Relaxed surfaces of Na3VO7H6 (R3)

Miller indices refer to the conventional cell with roughly a = 8.6 Å, c = 7.8 Å. A slab's termination, or an adsorbate's site, needn't be the most stable one. Unless it was free, the lattice is the bulk crystal's, which may come from another functional.

A (12-32) slab (30 H, 15 Na, 35 O and 5 V atoms), relaxed in r2SCAN with the first 30 atoms held:
85
Lattice="7.0821 0 0 1.4854 9.9662 0 0 0 25.665" pbc="T T F"
O 4.939 6.198 10.799
H 1.189 1.219 10.897
V 5.845 2.41 10.91
Na 8.156 8.638 10.915
O 2.127 1.287 11.217
H 4.335 5.599 11.3
O 6.989 3.623 11.359
O 5.877 9.204 11.519
H 4.63 0.117 11.9
O 1.073 6.603 12.167
O 5.225 1.742 12.376
O 3.192 4.725 12.371
Na 3.638 9.178 12.471
H 6.192 4.498 12.707
H 6.411 0.572 12.808
H 0.539 3.034 12.849
Na 5.92 7.182 12.785
O 8.48 9.77 13.044
H 4.73 4.79 13.142
Na 3.129 2.243 13.16
V 2.304 5.981 13.155
O 5.668 4.858 13.462
H 7.876 9.171 13.545
O 3.448 7.194 13.605
O 0.851 2.81 13.765
H 1.089 3.689 14.146
O 3.128 0.208 14.412
O 1.684 5.313 14.622
O 6.733 8.296 14.617
Na 5.694 2.784 14.716
H 7.08 5.278 7.078
O 2.772 9.543 7.686
Na 2.647 1.458 7.76
O 4.68 7.443 7.922
O 7.16 5.164 8.028
H 0.667 3.717 8.273
Na 7.671 9.872 8.307
H 7.381 6.891 8.402
O 1.162 2.866 8.506
Na 4.777 5.205 8.637
H 1.7 5.501 8.566
H 6.164 7.731 8.616
V 3.876 8.723 8.673
O 7.129 7.709 8.89
H 0.54 2.292 9.006
O 5.084 9.91 9.124
O 2.434 5.538 9.228
H 2.588 6.48 9.476
O 4.667 3.065 9.888
O 6.742 1.158 10.121
O 3.155 8.099 10.129
Na 7.181 5.632 10.359
H 2.664 0.883 10.498
Na 2.448 3.584 10.494
H 4.337 6.959 10.56
H 5.61 9.422 10.576
Na 0.847 0.841 14.984
H 2.681 8.146 14.962
H 2.873 4.104 15.076
H 4.072 6.574 15.183
O 3.469 3.347 15.305
Na 6.628 5.888 15.386
H 8.299 8.443 15.414
V 5.849 9.552 15.403
O 2.159 8.494 15.726
O 5.491 0.795 15.815
H 2.891 2.744 15.831
O 4.373 6.403 16.112
H 4.664 7.318 16.415
O 6.728 3.891 16.609
Na 2.06 6.308 16.71
O 5.186 8.816 16.842
O 1.654 1.922 16.878
H 4.9 1.529 17.261
Na 4.439 4.245 17.31
H 6.445 7.84 17.39
O 7.132 7.126 17.543
Na 3.241 9.718 17.457
V 0.866 3.273 17.602
H 3.558 1.904 17.934
O 2.05 4.416 17.903
O 4.514 2.038 18.02
H 6.893 6.692 18.366
H 6.267 2.421 19.039
O 7.174 2.749 19.146

A (10-11) slab (24 H, 12 Na, 28 O and 4 V atoms), relaxed in r2SCAN with the first 26 atoms held:
68
Lattice="7.0821 0 0 0 8.4377 0 0 0 25.4278" pbc="T T F"
H 2.674 3.204 10.752
H 6.215 7.423 10.752
O 3.612 3.432 10.986
O 0.071 7.65 10.986
H 5.565 1.561 11.438
H 2.024 5.779 11.438
O 3.169 0.215 11.726
O 6.71 4.434 11.726
Na 1.074 1.057 12.122
Na 4.615 5.276 12.122
H 6.115 2.805 12.187
H 2.574 7.024 12.187
O 5.877 1.858 12.333
O 2.336 6.077 12.333
H 0.815 3.673 12.714
H 4.356 7.892 12.714
Na 3.638 2.343 13.152
Na 0.097 6.561 13.152
O 1.398 3.148 13.322
O 4.939 7.367 13.322
H 0.794 2.908 14.066
H 4.335 7.127 14.066
O 1.073 0 14.265
O 4.614 4.219 14.265
Na 5.92 0.819 14.481
Na 2.379 5.038 14.481
H 7.056 0.602 6.391
H 2.382 2.973 7.212
O 6.764 0.481 7.296
Na 5.186 2.108 7.915
O 2.942 3.159 7.97
Na 0.927 7.094 8.085
H 2.358 2.908 8.734
O 6.091 4.085 8.965
O 2.601 8.372 8.99
Na 3.917 5.05 9.182
Na 0.324 0.963 9.329
O 1.293 5.561 9.782
O 4.979 1.228 9.937
O 1.225 2.808 10.129
V 0.235 4.23 10.114
O 4.674 6.894 10.24
V 3.826 8.382 10.151
H 4.14 2.711 10.565
H 0.588 6.908 10.582
O 3.45 1.19 15.1
O 6.919 5.54 15.265
V 2.296 0.01 15.412
O 6.758 2.741 15.439
V 5.817 4.222 15.474
O 3.118 6.973 15.501
H 6.273 6.955 15.94
H 2.66 2.847 15.98
H 1.174 3.274 16.072
H 4.872 7.518 16.23
O 2.095 3.562 16.31
O 5.811 7.765 16.298
H 4.15 1.559 16.747
O 5.082 4.324 16.994
O 1.638 0.426 17.108
H 0.525 5.807 17.135
Na 6.616 1.315 17.304
Na 3.144 5.337 17.356
H 4.554 2.798 17.543
H 2.326 0.88 17.622
O 4.386 1.823 17.657
H 1.089 7.08 17.769
O 1.069 6.118 17.882

A (11-20) slab (18 H, 9 Na, 21 O and 3 V atoms), relaxed in r2SCAN with the first 19 atoms held:
51
Lattice="5.5079 0 0 -1.9099 6.8197 0 0 0 27.1821" pbc="T T F"
O 1.873 0.428 11.334
H 3.218 1.461 11.629
O 3.996 2.003 11.926
Na 5.389 0.068 12.411
O 1.247 3.664 12.806
H 0.828 6.662 12.793
H 3.791 2.193 12.873
H -0.383 4.395 12.976
O -1.261 4.776 13.216
H 1.427 5.311 13.272
O 1.4 6.278 13.5
H 3.818 4.05 13.741
O 0.69 1.307 14.287
V 1.481 2.808 14.287
O 3.187 2.641 14.502
Na -0.41 6.033 15.106
Na 4.133 0.73 15.344
O 0.918 3.838 15.553
H 2.263 4.871 15.848
H 2.317 5.725 7.188
O 2.692 5.064 7.778
Na 4.457 3.608 8.27
O 2.102 0.285 8.605
H 0.569 0.984 8.614
H 2.032 3.371 8.629
H 2.577 5.483 8.685
O -0.274 1.48 8.797
H 2.358 1.848 8.986
H 4.679 0.796 9.227
O 2.445 2.805 9.296
O -0.257 4.698 10.047
V 0.496 6.236 10.04
O 2.212 6.065 10.191
Na 0.553 2.576 10.868
Na 3.175 4.162 11.147
O 3.027 5.416 16.171
Na 4.479 3.49 16.642
O 2.05 0.213 17.068
H 1.836 3.261 17.089
H 2.742 5.691 17.079
H 0.524 0.959 17.164
O -0.353 1.378 17.39
H 2.419 1.89 17.521
O 2.424 2.854 17.769
H 4.704 0.664 17.945
V 0.46 6.217 18.573
O -0.11 4.569 18.657
O 2.188 6.226 18.672
Na 0.65 2.323 19.235
Na 3.327 4.563 19.382
O 1.685 0.337 19.769

A (02-21) slab (24 H, 12 Na, 28 O and 4 V atoms), relaxed in r2SCAN with the first 26 atoms held:
68
Lattice="7.0821 0 0 -2.0557 6.7772 0 0 0 27.4153" pbc="T T F"
O 2.558 3.355 11.251
O 0.281 6.025 11.502
H 6.215 1.322 11.571
O 0.071 1.281 11.895
V 3.79 2.442 11.977
Na 0.324 3.697 12.026
H 0.519 6.728 12.152
Na 5.124 5.685 12.391
O 4.934 3.437 12.803
O 3.169 1.326 13.14
O 2.884 6.053 13.127
H 4.356 0.079 13.159
H 2.28 5.322 13.402
Na 1.074 1.54 14.045
H 5.565 2.389 14.013
O 1.137 4.142 14.123
H 4.137 3.817 14.365
O -0.983 5.982 14.552
O 5.877 1.874 14.803
H 2.674 3.949 14.872
O 3.612 3.907 15.197
V 0.249 5.068 15.279
Na 3.865 6.323 15.328
H 6.115 2.577 15.454
Na 3.638 1.534 15.693
O 1.393 6.064 16.105
H 3.273 3.822 7.434
O -1.004 5.514 7.369
Na 5.948 3.086 7.51
H 2.028 5.65 7.479
O 6.071 0.716 7.75
H 0.468 5.453 7.807
O 3.686 3.369 8.175
O 1.43 5.332 8.165
V -1.844 6.536 8.465
Na 3.824 0.976 8.792
H 3.962 4.142 8.787
O 1.385 0.746 9.27
Na 1.529 3.044 9.323
O 4.528 5.426 9.61
O -0.737 3.398 9.79
H 5.771 4.206 9.815
H 5.744 2.671 10.142
H -0.023 6.514 10.705
O 4.694 1.526 10.775
Na 2.609 5.69 10.873
H 0.58 1.161 11.071
O 1.414 1.875 16.357
O -0.419 3.947 16.362
H 0.876 2.689 16.476
H 0.776 1.158 16.686
O 6.773 0.129 17.294
Na 4.679 4.171 17.615
H 2.028 4.943 17.551
H 0.567 6.405 17.674
O 4.551 1.866 17.86
H -0.922 6.563 18.081
O 2.369 4.54 18.374
V 5.902 1.033 18.531
O -0.009 6.462 18.464
Na 2.324 1.991 18.684
H 2.693 5.357 18.895
O -0.054 2.114 19.188
Na 0.16 4.35 19.365
O 3.336 6.611 19.643
O 5.063 4.717 19.961
H 4.445 5.521 19.97
H 4.689 4.088 20.582
